Relaxed structures: RbK2H2F

Films of RbK2H2F with (110) faces were cut to different thicknesses. Each has the bulk's composition, and bare surfaces. Indices refer to the conventional cell of the ordered crystal (I4/mmm). The in-plane lattice was held at the bulk's, and all atoms relaxed.

RbK2H2F (I4/mmm), relaxed in PBEsol (VASP):
{"group": "I4/mmm", "cell": {"a": 3.96, "c": 16.755}, "sites": [["F", "2b", 0, 0, 0.5], ["H", "4e", 0, 0, 0.1697], ["K", "4e", 0, 0, 0.3354], ["Rb", "2a", 0, 0, 0]]}

The (110) surface of RbK2H2F (I4/mmm), 5.6 Å film, relaxed in HSE06 (VASP):
12
Lattice="5.6777 0 0 -2.8389 8.4951 0 0 0 15.7999" pbc="T T F"
Rb 2.839 0 6.428
K 0 2.769 6.51
H 2.839 2.894 6.499
H 0 5.601 6.499
K 2.839 5.726 6.51
F 0 0 6.61
F 2.839 0 9.19
K 2.839 2.769 9.29
H 0 2.894 9.301
H 2.839 5.601 9.301
K 0 5.726 9.29
Rb 0 0 9.372

The (110) surface of RbK2H2F (I4/mmm), 5.6 Å film, relaxed in PBEsol (VASP):
12
Lattice="5.5998 0 0 -2.7999 8.3775 0 0 0 15.7999" pbc="T T F"
Rb 2.8 0 6.45
K 0 2.729 6.522
H 2.8 2.856 6.526
H 0 5.522 6.526
K 2.8 5.649 6.522
F 0 0 6.626
F 2.8 0 9.174
K 2.8 2.729 9.278
H 0 2.856 9.274
H 2.8 5.522 9.274
K 0 5.649 9.278
Rb 0 0 9.35

The (110) surface of RbK2H2F (I4/mmm), 5.6 Å film, relaxed in r2SCAN (VASP):
12
Lattice="5.6393 0 0 -2.8196 8.4324 0 0 0 15.7999" pbc="T T F"
Rb 2.82 0 6.432
K 0 2.735 6.512
H 2.82 2.878 6.505
H 0 5.554 6.505
K 2.82 5.697 6.512
F 0 0 6.624
F 2.82 0 9.176
K 2.82 2.735 9.287
H 0 2.878 9.295
H 2.82 5.554 9.295
K 0 5.697 9.287
Rb 0 0 9.368

The (110) surface of RbK2H2F (I4/mmm), 8.4 Å film, relaxed in HSE06 (VASP):
18
Lattice="5.6777 0 0 -2.8389 8.4951 0 0 0 18.5998" pbc="T T F"
Rb 2.839 0 6.443
F 0 0 6.51
K 0 2.77 6.477
H 2.839 2.891 6.479
H 0 5.604 6.479
K 2.839 5.725 6.477
Rb 0 0 9.3
F 2.839 0 9.3
K 2.839 2.805 9.3
H 0 2.878 9.3
H 2.839 5.617 9.3
K 0 5.69 9.3
F 0 0 12.09
K 0 2.77 12.123
H 2.839 2.891 12.121
H 0 5.604 12.121
K 2.839 5.725 12.123
Rb 2.839 0 12.157

The (110) surface of RbK2H2F (I4/mmm), 8.4 Å film, relaxed in PBEsol (VASP):
18
Lattice="5.5998 0 0 -2.7999 8.3775 0 0 0 18.5998" pbc="T T F"
F 0 0 6.549
Rb 2.8 0 6.489
K 0 2.728 6.508
H 2.8 2.854 6.522
H 0 5.523 6.522
K 2.8 5.65 6.508
Rb 0 0 9.3
F 2.8 0 9.3
H 0 2.839 9.3
K 2.8 2.767 9.3
H 2.8 5.539 9.3
K 0 5.611 9.3
F 0 0 12.051
Rb 2.8 0 12.111
K 0 2.728 12.092
H 2.8 2.854 12.078
H 0 5.523 12.078
K 2.8 5.65 12.092

The (110) surface of RbK2H2F (I4/mmm), 8.4 Å film, relaxed in r2SCAN (VASP):
18
Lattice="5.6393 0 0 -2.8196 8.4324 0 0 0 18.5998" pbc="T T F"
F 0 0 6.532
Rb 2.82 0 6.471
K 0 2.736 6.482
H 2.82 2.876 6.49
H 0 5.556 6.49
K 2.82 5.696 6.482
Rb 0 0 9.3
F 2.82 0 9.3
K 2.82 2.776 9.3
H 0 2.861 9.3
H 2.82 5.572 9.3
K 0 5.656 9.3
F 0 0 12.068
Rb 2.82 0 12.129
K 0 2.736 12.118
H 2.82 2.876 12.11
H 0 5.556 12.11
K 2.82 5.696 12.118

The (110) surface of RbK2H2F (I4/mmm), 11.2 Å film, relaxed in HSE06 (VASP):
24
Lattice="5.6777 0 0 -2.8389 8.4951 0 0 0 21.3997" pbc="T T F"
Rb 2.839 0 6.408
F 0 0 6.518
K 0 2.768 6.459
H 2.839 2.894 6.455
H 0 5.601 6.455
K 2.839 5.727 6.459
F 2.839 0 9.227
Rb 0 0 9.302
K 2.839 2.804 9.273
H 0 2.879 9.276
H 2.839 5.616 9.276
K 0 5.691 9.273
Rb 2.839 0 12.098
K 0 2.804 12.126
H 2.839 2.879 12.124
H 0 5.616 12.124
K 2.839 5.691 12.126
F 0 0 12.173
F 2.839 0 14.882
K 2.839 2.768 14.941
H 0 2.894 14.945
H 2.839 5.601 14.945
K 0 5.727 14.941
Rb 0 0 14.992

The (110) surface of RbK2H2F (I4/mmm), 11.2 Å film, relaxed in PBEsol (VASP):
24
Lattice="5.5998 0 0 -2.7999 8.3775 0 0 0 21.3997" pbc="T T F"
Rb 2.8 0 6.476
K 0 2.726 6.515
H 2.8 2.857 6.524
H 0 5.521 6.524
K 2.8 5.652 6.515
F 0 0 6.579
Rb 0 0 9.325
F 2.8 0 9.251
H 0 2.84 9.296
K 2.8 2.762 9.296
H 2.8 5.537 9.296
K 0 5.615 9.296
F 0 0 12.149
Rb 2.8 0 12.075
K 0 2.762 12.104
H 2.8 2.84 12.104
H 0 5.537 12.104
K 2.8 5.615 12.104
F 2.8 0 14.821
Rb 0 0 14.924
K 2.8 2.726 14.884
H 0 2.857 14.875
H 2.8 5.521 14.875
K 0 5.652 14.884

The (110) surface of RbK2H2F (I4/mmm), 11.2 Å film, relaxed in r2SCAN (VASP):
24
Lattice="5.6393 0 0 -2.8196 8.4324 0 0 0 21.3997" pbc="T T F"
Rb 2.82 0 6.444
K 0 2.733 6.473
H 2.82 2.879 6.474
H 0 5.553 6.474
K 2.82 5.699 6.473
F 0 0 6.55
F 2.82 0 9.238
Rb 0 0 9.318
K 2.82 2.773 9.28
H 0 2.861 9.282
H 2.82 5.571 9.282
K 0 5.66 9.28
Rb 2.82 0 12.081
K 0 2.773 12.12
H 2.82 2.861 12.118
H 0 5.571 12.118
K 2.82 5.66 12.12
F 0 0 12.162
F 2.82 0 14.85
K 2.82 2.733 14.927
H 0 2.879 14.925
H 2.82 5.553 14.925
K 0 5.699 14.927
Rb 0 0 14.956
